Relaxed surfaces of InScP2O8 (C2/m)

Miller indices refer to the conventional cell with roughly a = 8.1 Å, b = 5.3 Å, c = 6.8 Å, beta = 90.1°. A slab's termination, or an adsorbate's site, needn't be the most stable one. Unless it was free, the lattice is the bulk crystal's, which may come from another functional.

A (11-2) slab (4 In, 32 O, 8 P and 4 Sc atoms), relaxed in r2SCAN:
48
Lattice="4.8165 0 0 -1.1196 11.1102 0 0 0 26.3133" pbc="T T F"
O 1.52 3.873 7.918
O 3.321 2.04 8.098
O 2.115 9.831 8.546
P 2.055 2.659 8.71
O 1.322 7.404 8.715
O 1.123 1.469 8.954
In 4.188 0.446 9.102
Sc 1.814 5.489 9.189
P 1.422 8.766 9.444
O 0.024 9.305 9.838
O 2.444 3.372 10.039
O 3.622 5.938 9.954
O 2.219 8.535 10.726
O 0.922 5.337 11.065
O 4.21 0.126 11.237
P -0.556 5.773 11.333
O 0.158 2.461 11.595
Sc 3.847 9.211 11.632
In 1.893 3.546 12.059
O -0.531 7.117 12.119
O 3.616 4.752 12.244
P 4.294 1.304 12.297
O 2.845 1.696 12.704
O 0.621 9.778 12.794
O 0.199 0.794 13.519
O 2.792 8.877 13.609
P 1.343 9.268 14.016
O 2.021 5.821 14.069
O 1.352 3.456 14.194
In 3.744 7.027 14.254
Sc 1.79 1.362 14.681
O 0.663 8.112 14.718
P 1.377 4.8 14.98
O 1.427 10.447 15.077
O -0.101 5.236 15.248
O 3.418 2.038 15.587
O 3.193 7.201 16.274
O 2.015 4.635 16.359
O 0.797 1.268 16.475
P 4.215 1.807 16.869
Sc 3.823 5.083 17.124
In 1.449 10.127 17.211
O -0.303 9.104 17.359
O 4.315 3.169 17.598
P 3.582 7.914 17.603
O 3.522 0.742 17.767
O 2.316 8.533 18.215
O 4.117 6.7 18.395

A (112) slab (4 In, 32 O, 8 P and 4 Sc atoms), relaxed in r2SCAN with the first 22 atoms held:
48
Lattice="4.8165 0 0 0.9973 11.1747 0 0 0 24.8789" pbc="T T F"
O 0.803 0.817 10.395
O 4.18 6.113 10.525
P 4.159 0.344 10.7
O 4.961 3.761 10.808
Sc 1.787 2.618 11.101
In 4.694 8.205 11.101
O 3.43 1.474 11.394
P 4.233 4.891 11.502
O 5.209 10.297 11.678
O 2.772 4.418 11.808
O 1.586 7.524 12.076
O 4.865 5.35 12.803
O 3.679 8.456 13.071
O 1.242 2.577 13.201
P 2.218 7.983 13.377
O 2.023 0.225 13.485
In 1.757 4.669 13.778
Sc 4.664 10.256 13.778
O 1.49 9.113 14.071
P 1.295 1.355 14.179
O 2.271 6.761 14.354
O 4.651 0.882 14.484
O 2.617 4.203 7.022
O 1.556 1.875 7.555
O 2.3 9.468 7.721
P 1.703 3.37 7.903
O 5.17 4.064 7.998
O 2.913 7.058 8.221
Sc 3.655 5.211 8.493
In 1.684 0.077 8.551
P 2.282 8.326 8.809
O 0.846 8.059 9.224
O 3.627 0.005 9.307
O 2.432 3.481 9.302
O 3.055 8.932 10.009
O 3.396 3.942 14.87
O 1.827 1.694 15.572
O 4.019 9.393 15.577
O 0.789 4.815 15.654
P 4.169 4.548 16.07
In 3.77 1.623 16.328
Sc 2.796 7.663 16.386
O 3.538 5.816 16.658
O 1.281 8.81 16.881
P 4.748 9.504 16.976
O 4.15 3.406 17.158
O 4.895 10.999 17.324
O 3.834 8.671 17.857

A (101) slab (4 In, 32 O, 8 P and 4 Sc atoms), relaxed in r2SCAN with the first 16 atoms held:
48
Lattice="5.3194 0 0 0 10.5434 0 0 0 24.8691" pbc="T T F"
P 2.66 6.737 10.631
Sc 2.66 3.469 11.15
In 0 8.741 11.15
P 2.66 0.2 11.669
O 2.66 1.662 12.06
O 2.66 6.994 12.127
O 1.385 10.073 12.282
O 3.935 10.073 12.282
O 1.275 4.321 12.587
O 4.045 4.321 12.587
O 0 7.4 12.742
O 0 2.189 12.809
P 0 3.651 13.2
Sc 0 0.382 13.719
In 2.66 5.654 13.719
P 0 7.657 14.238
O 4.745 9.872 6.888
O 0.474 7.697 7.633
O 1.869 9.807 7.584
P 0.477 9.243 7.792
O 4.733 1.974 8.151
O 0.131 4.413 8.235
In 3.52 0.289 8.309
Sc 0.4 6.226 8.915
P 0.005 3.077 9.04
O 5.205 9.613 9.243
O 1.373 2.726 9.637
O 1.587 7.682 10.044
O 2.165 5.374 10.13
O 4.095 7.024 10.085
O 4.336 3.372 10.169
O 2.671 10.478 10.181
O 1.676 0.479 14.7
O 0.011 3.916 14.688
O 4.824 9.021 14.739
O 4.247 6.712 14.825
O 1.435 7.371 14.784
O 4.032 1.125 15.232
O 2.546 4.782 15.626
P 2.665 0.774 15.829
Sc 3.059 8.169 15.954
In 0.86 3.562 16.56
O 2.791 9.981 16.634
O 2.074 1.877 16.719
P 3.137 5.151 17.077
O 3.134 6.697 17.236
O 4.529 4.588 17.285
O 2.085 4.523 17.981

A (10-1) slab (4 In, 32 O, 8 P and 4 Sc atoms), relaxed in r2SCAN:
48
Lattice="5.3194 0 0 0 10.4311 0 0 0 24.8648" pbc="T T F"
O 0 3.473 7.256
O 1.258 6.467 7.511
O 4.062 6.467 7.511
O 0 8.672 7.496
P 0 7.179 7.989
Sc 2.66 5.44 8.474
P 0 3.25 8.708
In 0 10.25 8.756
O 0 1.754 9.181
O 1.285 3.883 9.405
O 4.035 3.883 9.405
O 0 7.163 9.525
O 2.66 1.162 10.053
O 1.399 9.448 10.143
O 3.92 9.448 10.143
O 2.66 6.424 10.225
P 2.66 10.202 10.67
In 2.66 3.077 10.895
Sc 0 8.081 11.228
P 2.66 6.218 11.734
O 2.66 4.758 12.124
O 2.66 10.141 12.17
O 1.398 6.924 12.336
O 3.921 6.924 12.336
O 1.262 2.266 12.529
O 4.058 2.266 12.529
O 0 4.432 12.741
O 0 9.48 12.695
P 0 2.972 13.131
Sc 2.66 1.109 13.636
In 0 6.113 13.969
P 0 9.419 14.195
O 0 2.766 14.64
O 1.26 10.173 14.722
O 4.059 10.173 14.722
O 0 8.028 14.812
O 2.66 2.027 15.34
O 1.375 5.307 15.459
O 3.944 5.307 15.459
O 2.66 7.436 15.684
In 2.66 9.371 16.109
P 2.66 5.94 16.157
Sc 0 3.75 16.391
P 2.66 2.011 16.876
O 2.66 0.518 17.369
O 1.402 2.723 17.354
O 3.918 2.723 17.354
O 2.66 5.717 17.608
